Relaxed crystal structures

BiSb7Te12 (C2/m), relaxed in r2SCAN:
{"group": "C2/m", "cell": {"a": 14.973, "b": 17.28, "c": 11.767, "beta": 115.06}, "sites": [["Bi", "4i", 0.1053, 0, 0.8116], ["Sb", "4i", 0.3928, 0, 0.183], ["Sb", "8j", 0.1015, 0.2498, 0.8097], ["Sb", "8j", 0.1445, 0.3751, 0.1873], ["Sb", "8j", 0.1462, 0.1259, 0.1863], ["Te", "2a", 0, 0, 0], ["Te", "2b", 0, 0.5, 0], ["Te", "4g", 0, 0.25, 0], ["Te", "4i", 0.2236, 0, 0.6513], ["Te", "4i", 0.2814, 0, 0.3433], ["Te", "8j", 0.0306, 0.3754, 0.3445], ["Te", "8j", 0.0362, 0.1288, 0.3489], ["Te", "8j", 0.2181, 0.25, 0.6552], ["Te", "8j", 0.2492, 0.3744, -0.0002]]}
